Relaxed structures: amorphous Hf52Zr31Y17 oxide

A learned potential made each cell by melting and quenching, and DFT then relaxed it at 0 K.

A cell of the glass, with its volume free (Hf18O67Y6Zr11), relaxed in r2SCAN+rVV10:
102
Lattice="10.8246 0 0 0 10.8246 0 0 0 10.8246" pbc="T T T"
O 6.753 8.052 0.011
Zr 8.607 8.835 0.038
Zr 0.878 9.461 0.332
O 1.612 5.651 0.36
O 9.419 1.786 0.469
O 3.89 7.734 0.545
O 4.394 4.772 0.712
O 7.71 10.619 0.729
O 6.71 2.632 0.793
O 9.78 4.805 0.897
O 4.289 0.546 1.087
Y 7.526 4.628 1.39
Zr 3.222 6.157 1.534
O 10.072 9.655 1.462
O 8.714 7.309 1.624
O 1.498 7.76 1.598
Zr 10.644 6.474 1.669
Hf 0.005 3.17 1.817
Y 4.481 2.699 1.878
Y 4.455 9.449 1.906
O 1.915 10.175 2.077
Hf 9.049 0.395 2.216
O 2.071 2.62 2.438
O 6.216 6.287 2.488
O 10.752 1.263 2.671
O 0.74 4.897 2.843
O 9 3.534 2.965
Zr 7.318 7.89 3.022
O 6.106 3.789 3.19
O 3.638 4.779 3.208
O 6.206 9.586 3.216
O 3.584 7.434 3.299
Hf 1.762 8.567 3.482
O 7.702 1.239 3.559
O 0.033 7.484 3.649
Hf 1.947 0.822 3.66
O 8.719 9.657 3.714
O 3.912 1.596 3.916
O 3.413 9.821 3.997
Hf 5.28 5.561 4.135
Hf 2.021 3.98 4.164
Hf 7.63 3.139 4.298
O 8.45 7.086 4.427
O 0.953 2.38 4.71
O 0.624 10.048 4.657
O 6.007 7.514 4.783
Zr 7.231 10.634 4.936
Hf 9.886 8.522 5.071
Hf 4.168 8.425 5.323
O 6.797 4.933 5.375
O 2.089 8.174 5.534
O 3.438 3.5 5.687
O 6.389 2.089 5.801
O 1.389 4.971 5.831
O 4.139 6.316 5.78
O 2.463 0.627 5.905
Zr 4.261 1.671 5.926
O 5.413 10.296 5.883
O 8.829 0.515 6.109
O 8.834 3.404 6.065
O 8.037 9.059 6.203
Y 10.527 1.838 6.326
Zr 7.45 6.99 6.265
O 9.624 6.91 6.541
Y 10.276 4.927 6.789
Zr 1.685 9.815 6.815
Zr 3.174 5.082 7.037
O 10.575 9.026 7.02
Hf 6.966 3.628 7.225
O 3.611 9.017 7.272
O 5.075 4.079 7.476
O 6.097 8.009 7.628
O 0.384 0.431 7.775
O 7.579 5.561 7.756
Hf 9.019 10.284 7.883
O 4.319 0.926 8.005
Hf 5.438 9.985 7.967
O 0.323 3.122 8.141
O 1.785 6.358 8.188
O 8.986 1.528 8.64
Zr 10.685 7.515 8.578
O 7.161 10.61 8.803
O 2.953 4.151 8.869
O 10.3 5.561 8.874
O 8.608 8.142 8.855
O 6.626 2.773 8.981
O 4.766 6.15 8.977
O 1.451 8.861 9.085
Y 3.359 7.763 9.233
Hf 6.694 6.825 9.279
Hf 10.806 1.525 9.565
Hf 1.144 4.589 9.569
Hf 5.006 4.122 9.652
O 4.451 9.728 9.703
O 9.968 10.219 9.788
Hf 3.597 0.732 10.038
O 1.637 0.436 10.308
Hf 7.61 1.461 10.265
O 6.785 5.126 10.269
O 4.122 2.53 10.443
O 10.502 7.703 10.642
O 0.812 2.986 10.756

A cell of the glass, with its volume free (Hf18O67Y6Zr11), relaxed in r2SCAN+rVV10:
102
Lattice="10.9117 0 0 0 10.9117 0 0 0 10.9117" pbc="T T T"
Hf 4.032 1.17 0.034
O 4.032 3.517 0.223
O 1.575 5.066 0.225
O 8.088 8.059 0.333
O 0.19 7.737 0.465
O 0.515 10.708 0.476
O 7.899 3.423 0.576
Hf 1.869 9.085 0.636
O 6.088 6.108 0.844
O 8.127 0.196 0.961
O 2.191 1.869 0.976
Hf 6 3.859 1.074
Hf 10.689 5.75 1.19
O 5.483 1.721 1.344
Y 9.71 9.51 1.374
Zr 9.115 2.032 1.481
O 5.949 9.158 1.637
Zr 2.576 3.894 1.673
O 3.158 10.413 1.72
O 2.807 7.75 2.007
O 9.982 4.074 2.216
Hf 7.232 7.359 2.163
O 9.274 6.63 2.301
Hf 1.35 0.626 2.435
O 4.298 4.483 2.438
O 10.329 0.811 2.534
O 0.814 9.306 2.511
Y 6.637 0.157 2.661
O 7.08 4.924 2.725
Hf 4.316 8.796 2.845
O 1.242 5.608 2.879
O 7.835 2.036 3.039
O 8.238 9.091 3.028
O 1.8 2.913 3.296
O 5.51 7.266 3.339
Hf 1.406 7.587 3.581
Hf 8.876 5.063 3.666
Y 5.439 5.183 4.137
O 4.886 10.271 4.298
O 1.529 0.265 4.377
O 5.675 2.831 4.36
O 8.098 6.79 4.514
O 2.936 8.501 4.467
Hf 1.378 4.337 4.717
O 10.691 8.119 4.686
O 7.462 10.884 4.829
Hf 7.572 2.041 5.024
Zr 8.781 8.874 4.99
O 9.774 1.943 5.13
O 10.359 4.93 5.149
O 3.426 4.37 5.248
O 7.946 4.116 5.32
O 1.82 6.334 5.461
Zr 3.049 10.25 5.552
Hf 4.351 2.6 5.801
Hf 0.451 0.895 5.981
O 0.88 2.948 6.081
O 7.131 8.548 6.144
O 2.982 1.278 6.156
O 5.399 6.173 6.195
Hf 6.175 10.243 6.328
O 9.719 10.343 6.297
O 5.956 1.464 6.485
Hf 9.746 3.507 6.545
Y 7.588 6.298 6.667
O 1.448 9.95 6.683
Zr 3.52 5.932 6.798
Y 0.633 7.91 6.753
O 8.326 1.881 6.967
O 4.356 9.826 7.089
O 9.401 7.572 7.229
O 5.003 3.7 7.343
O 2.797 7.601 7.71
O 8.029 4.159 7.93
Zr 9.032 0.173 8.113
O 0.047 0.987 8.099
O 2.361 4.747 8.051
O 7.042 10.575 8.121
Hf 6.712 2.494 8.237
O 10.562 3.791 8.332
O 7.671 6.643 8.849
O 0.406 7.09 8.799
Hf 3.803 9.173 8.963
Zr 3.954 3.665 9.102
O 4.166 5.812 9.099
O 5.132 1.865 9.321
O 5.549 8.234 9.29
O 8.22 1.771 9.399
O 2.627 2.151 9.391
Hf 9.406 7.502 9.384
Zr 2.029 6.244 9.496
O 9.275 9.567 9.488
Zr 9.145 3.743 9.673
O 6.099 4.188 9.816
Zr 5.983 6.337 9.834
O 2.368 10.401 9.839
Zr 0.984 1.216 9.907
O 2.928 7.866 10.306
Y 6.901 9.786 10.34
O 4.835 10.398 10.274
O 9.612 5.608 10.432
O 10.449 2.426 10.776

A cell of the glass, with its volume free (Hf18O65Y6Zr10), relaxed in r2SCAN+rVV10:
99
Lattice="10.7171 0 0 0 10.7171 0 0 0 10.7171" pbc="T T T"
O 2.955 10.339 0.087
O 1.182 6.911 0.237
Y 7.622 8.66 0.218
Hf 5.326 3.039 0.353
O 9.129 3.178 0.373
O 1.688 4.149 0.488
Hf 1.52 8.958 0.527
O 0.167 10.629 0.48
Hf 9.061 1.081 0.586
Y 2.243 1.807 0.597
Hf 2.997 5.832 0.825
O 6.897 4.389 1.028
O 7.093 1.833 1.212
Zr 4.537 9.192 1.287
O 4.008 2.627 1.79
O 8.36 7.122 1.82
O 8.263 10.254 1.775
Hf 10.399 6.605 1.899
O 6.205 8.389 2.032
O 0.127 8.638 1.983
Zr 6.34 6.148 2.097
O 2.803 8.481 2.079
O 10.087 1.7 2.248
Hf 8.454 3.485 2.308
O 4.336 6.113 2.342
O 4.809 0.049 2.542
O 2.092 0.574 2.488
O 1.609 5.963 2.649
O 10.085 4.61 2.775
Zr 6.731 0.672 2.937
Zr 0.202 10.686 2.902
O 7.11 4.545 3.413
Hf 3.634 1.519 3.515
Hf 8.086 8.418 3.566
O 8.084 2.1 3.763
O 9.843 7.202 3.788
O 2.31 2.922 4.034
O 6.618 6.992 4.03
Y 3.038 7.37 3.961
O 5.577 2.003 4.076
Hf 1.114 4.51 4.056
O 9.47 9.926 4.186
O 6.812 9.921 4.302
O 0.655 0.79 4.802
Hf 6.89 3.271 5.042
O 2.589 5.535 5.07
O 1.368 8.458 5.08
O 3.527 0.689 5.388
O 0.064 5.549 5.608
O 8.37 7.94 5.622
O 3.856 8.57 5.598
Hf 10.406 7.522 5.692
Hf 9.61 0.443 5.822
O 5.479 4.819 5.756
O 8.166 4.802 5.886
Hf 6.812 6.332 5.906
O 0.876 3.469 5.97
Y 5.465 9.993 6.066
O 8.53 2.276 6.244
Zr 1.957 1.711 6.258
O 6.04 2.619 6.743
Zr 9.76 4.009 6.805
O 6.218 7.99 6.821
O 7.845 10.553 6.845
Zr 2.373 8.911 6.931
O 10.236 9.459 6.931
Zr 2.116 5.166 6.969
O 0.047 1.417 7.194
O 3.155 3.326 7.222
O 1.308 7.162 7.329
O 9.31 6.817 7.614
Hf 8.21 8.666 7.623
Hf 5.025 4.099 7.681
O 2.35 0.165 7.762
O 3.796 5.867 7.916
O 5.692 0.504 7.982
Zr 7.393 1.676 8.007
O 6.375 5.681 8.1
O 4.05 8.887 8.204
O 0.533 4.928 8.348
O 8.958 3.586 8.559
Hf 5.185 7.257 8.944
Y 0.139 10.714 8.861
O 6.805 8.533 8.993
Hf 0.03 7.112 9.063
Hf 4.201 0.024 9.177
O 6.326 3.161 9.205
O 1.262 8.813 9.199
O 8.633 0.674 9.388
O 9.392 8.615 9.466
O 0.634 2.026 9.797
Y 7.691 5.011 9.783
O 4.017 1.912 9.928
Zr 0.054 3.881 10.067
O 4.358 4.708 10.541
O 9.728 5.823 10.503
O 5.566 10.05 10.533
O 3.845 7.49 10.563
O 6.433 6.712 10.659

A cell of the glass, with its volume free (Hf18O67Y6Zr11), relaxed in r2SCAN+rVV10:
102
Lattice="10.777 0 0 0 10.777 0 0 0 10.777" pbc="T T T"
O 4.767 3.55 0.031
O 3.584 1.009 0.31
Hf 10.279 8.34 0.434
O 1.038 1.576 0.474
Hf 2.809 2.832 0.603
O 7.078 4.702 0.824
O 10.302 6.239 0.831
O 7.84 7.187 0.827
O 1.162 4.14 0.882
Zr 2.144 10.383 0.901
O 9.394 3.584 0.951
O 3.637 6.799 1.038
O 6.399 0.491 1.066
Hf 5.071 5.276 1.173
O 1.311 8.319 1.214
Hf 7.294 9.169 1.177
Zr 7.598 2.307 1.348
O 9.479 1.189 1.525
O 3.38 4.412 1.881
Hf 8.713 5.376 2.007
Hf 0.129 2.74 2.16
Y 1.588 6.223 2.249
O 9.233 9.03 2.209
O 0.948 10.701 2.518
O 2.132 2.278 2.704
O 5.195 2.451 2.785
O 6.094 9.156 2.799
O 3.592 10.535 2.758
Zr 5.577 0.454 3.048
O 7.828 3.586 3.044
O 10.489 4.622 3.062
O 5.478 5.601 3.149
O 7.64 1.025 3.179
Hf 9.804 10.665 3.227
Hf 3.572 3.434 3.628
O 2.648 7.682 3.564
O 8.059 6.193 3.664
Y 4.751 7.635 3.815
O 10.347 1.877 3.913
Hf 2.262 0.341 4.121
O 0.089 7.065 4.086
O 2.221 4.886 4.242
Hf 6.78 4.622 4.543
O 0.514 10.106 4.809
Zr 8.494 2.105 4.877
O 3.192 1.881 5.003
O 8.837 10.673 4.991
Hf 10.606 5.164 5.086
Zr 1.471 8.175 5.081
O 5.473 0.501 5.158
O 4.705 4.022 5.258
O 8.897 4.111 5.305
Y 8.226 7.627 5.374
O 3.097 9.662 5.429
O 6.065 8.342 5.624
O 4.137 6.595 5.658
O 6.761 2.819 5.818
O 6.882 5.951 5.941
Hf 2.901 5.103 6.178
Hf 4.849 2.12 6.333
O 0.948 3.929 6.278
O 1.475 6.532 6.316
O 9.692 6.389 6.467
Zr 5.07 9.804 6.586
Hf 10.101 10.633 6.616
O 9.239 1.794 6.716
O 8.91 8.997 6.916
O 0.701 8.912 7.057
O 3.344 3.307 7.219
Zr 5.493 6.671 7.221
O 1.104 0.892 7.413
O 3.981 0.455 7.66
Hf 1.304 2.816 7.863
Hf 0.16 7.063 7.931
O 6.537 10.429 7.886
O 4.367 8.38 7.955
Y 7.903 3.03 8.123
O 3.769 5.727 8.088
O 7.126 7.456 8.234
O 5.632 2.353 8.286
O 6.332 4.856 8.274
Y 2.212 9.893 8.272
O 9.454 0.039 8.527
O 0.725 5.236 8.641
Zr 8.023 9.316 8.731
Hf 4.547 3.983 8.877
O 1.802 7.664 9.112
O 10.502 2.716 9.181
O 8.758 4.8 9.28
O 9.564 7.649 9.368
O 2.543 3.259 9.459
Y 5.275 0.311 9.758
Zr 7.42 6.165 9.768
Zr 3.616 7.506 9.871
O 7.972 1.903 10.105
O 5.352 6.225 10.112
Zr 10.005 0.929 10.247
Hf 10.564 4.547 10.208
O 6.353 9.124 10.217
O 3.48 9.487 10.209
O 0.636 10.049 10.23
O 8.814 9.846 10.688

A cell of the glass, with its volume free (Hf18O67Y6Zr11), relaxed in r2SCAN+rVV10:
102
Lattice="10.937 0 0 0 10.937 0 0 0 10.937" pbc="T T T"
Zr 10.048 4.251 0.078
Hf 4.157 7.316 0.165
O 4.482 9.275 0.441
Y 1.151 1.269 0.528
O 8.579 5.623 0.617
O 2.772 2.976 0.694
O 7.7 3.214 0.693
O 3.381 0.556 0.773
O 6.022 6.965 0.942
O 9.928 0.003 0.955
O 3.123 5.623 0.959
Zr 4.579 2.155 1.179
O 1.353 9.966 1.21
Zr 8.422 1.295 1.314
O 10.148 2.618 1.323
Hf 6.755 4.944 1.398
O 6.337 0.809 1.628
O 0.632 4.787 1.669
O 8.404 8.466 1.665
Hf 10.527 9.155 1.698
O 3.106 7.785 1.904
Hf 3.227 9.827 1.926
O 5.365 3.789 2.293
Hf 2.031 6.111 2.646
Hf 6.623 8.042 2.729
O 1.257 1.777 2.767
O 0.531 7.55 2.803
O 5.02 9.614 3.049
Zr 0.07 3.348 3.135
O 7.374 6.201 3.051
O 4.385 1.474 3.242
O 8.175 1.107 3.346
O 8.951 3.766 3.479
Hf 6.204 0.369 3.595
O 10.475 9.821 3.628
O 2.935 4.582 3.744
O 7.431 9.45 3.945
O 2.418 9.731 3.918
Hf 4.49 3.307 4.194
O 5.237 7.429 4.199
Y 0.956 0.509 4.507
O 0.402 4.962 4.462
Y 9.08 5.724 4.533
O 2.344 6.921 4.66
Hf 0.845 8.321 4.741
O 10.497 2.154 4.91
Zr 8.487 2.377 4.941
O 5.786 4.547 4.949
O 6.311 2.019 4.991
Hf 4.112 9.055 4.95
O 9.943 7.621 5.174
Zr 8.951 9.516 5.335
O 5.263 10.584 5.454
O 3.293 3.222 5.834
Zr 2.019 4.955 5.8
Hf 5.641 6.263 5.765
O 8.334 0.459 5.887
O 7.612 6.333 6.04
O 0.053 9.903 5.959
O 8.947 4.047 6.357
O 2.475 8.967 6.415
O 1.819 0.781 6.461
O 4.877 8.102 6.616
Hf 6.225 0.933 6.801
O 3.909 5.684 6.886
O 7.875 9.007 6.954
O 1.166 3.643 7.137
O 1.295 6.518 7.307
O 4.621 1.634 7.619
Zr 2.713 2.168 7.563
Zr 8.001 5.249 7.769
Hf 3.121 7.545 7.763
Zr 1.046 10.245 7.824
O 7.771 1.724 7.923
Y 10.287 2.765 7.893
O 6.45 3.862 8.006
O 6.202 6.377 8.139
Hf 6.337 8.472 8.121
O 10.318 9.068 8.334
O 6.095 10.48 8.275
O 10.581 0.721 8.374
Hf 4.835 4.828 8.71
Y 8.664 10.586 8.659
O 9.082 6.595 8.841
Hf 0.142 7.302 8.912
O 2.363 0.541 9.023
O 3.263 3.632 9.003
O 1.807 8.539 8.998
O 4.497 8.379 9.129
O 8.89 3.888 9.251
O 3.389 6.158 9.497
Hf 7.09 2.667 9.669
O 7.471 8.813 9.74
Y 4.359 10.789 9.719
O 0.546 3.049 10.008
O 0.462 5.61 10.082
O 8.014 0.977 10.296
O 5.336 1.854 10.251
Hf 2.169 4.502 10.489
O 5.806 4.65 10.488
Zr 8.475 7.506 10.817
O 10.382 8.021 10.855

A cell of the glass, with its volume free (Hf18O65Y6Zr10), relaxed in r2SCAN+rVV10:
99
Lattice="10.6715 0 0 0 10.6715 0 0 0 10.6715" pbc="T T T"
O 7.402 6.19 0.022
Zr 9.371 9.818 0.034
O 8.467 4.03 0.84
O 3.056 1.101 0.9
O 6.321 2.792 0.871
O 0.608 10.236 0.89
Hf 1.481 8.36 0.963
Zr 4.755 10.409 1.046
O 2.75 4.259 1.234
O 8.863 8.164 1.215
O 10.298 2.33 1.314
Hf 9.201 6.175 1.265
Hf 5.592 6.719 1.317
Hf 8.209 1.944 1.523
O 3.225 9.164 1.587
Hf 1.736 2.581 1.777
O 0.482 6.799 1.849
O 5.751 8.693 1.793
O 8.633 10.67 1.77
O 6.062 0.706 2.281
O 3.918 6.658 2.346
O 7.232 6.593 2.583
Hf 5.525 2.697 2.764
Y 7.614 9.034 2.848
O 3.506 2.622 3.067
O 1.089 3.906 3.202
O 5.575 4.667 3.196
O 9.423 5.637 3.236
O 1.171 8.829 3.212
O 7.565 2.856 3.324
Y 3.193 4.933 3.441
O 1.412 1.272 3.523
Y 3.382 8.363 3.649
Zr 7.562 5.019 3.932
Hf 0.148 7.064 3.906
O 9.495 8.61 4.18
O 9.428 1.106 4.284
O 4.45 10.161 4.372
Zr 0.258 10.374 4.369
Hf 3.309 1.143 4.526
O 2.106 6.654 4.45
Zr 0.005 3.028 4.644
O 5.331 1.972 4.708
O 7.138 9.639 4.989
Y 7.386 1.22 5.155
O 4.841 7.609 5.202
O 9.016 4.046 5.277
O 2.126 10.182 5.354
O 7.454 6.161 5.615
O 3.764 5.013 5.679
O 1.167 4.213 5.836
O 10.666 6.746 5.937
O 0.466 1.629 6.08
O 6.218 4.019 6.13
Zr 5.377 9.406 6.069
O 3.209 2.118 6.18
Y 8.696 8.325 6.274
Hf 2.01 5.981 6.429
Zr 5.378 6.056 6.444
O 10.5 9.803 6.4
O 5.704 0.705 7.013
O 8.178 2.244 6.96
Zr 4.951 2.679 7.045
Hf 8.01 4.308 7.05
O 6.361 8.049 7.318
Hf 1.752 9.786 7.302
O 8.123 10.415 7.338
Hf 9.765 0.934 7.435
O 3.742 9.257 7.356
Y 1.702 2.937 7.592
O 1.582 7.771 7.736
O 3.79 6.405 7.759
O 2.191 0.835 8.203
O 6.535 5.532 8.203
O 8.979 7.067 8.184
O 1.431 5.125 8.324
O 10.392 2.573 8.403
O 3.709 3.553 8.458
O 6.225 2.654 8.749
Hf 6.883 0.637 8.806
Hf 0.172 6.714 8.864
O 8.532 4.175 8.964
Zr 3.646 7.981 9.003
O 10.571 10.595 9.039
Hf 7.139 7.456 9.106
O 7.694 9.348 9.611
O 2.427 9.431 9.767
O 5.346 10.657 9.87
Zr 3.031 4.78 10.02
Hf 1.67 0.592 10.117
O 8.385 1.353 10.137
Hf 6.763 4.18 10.087
O 5.308 7.71 10.083
O 0.003 8.158 10.149
O 1.465 2.803 10.248
Hf 10.041 3.415 10.173
O 2.435 6.808 10.272
O 10.43 5.393 10.408
O 4.975 5.113 10.635
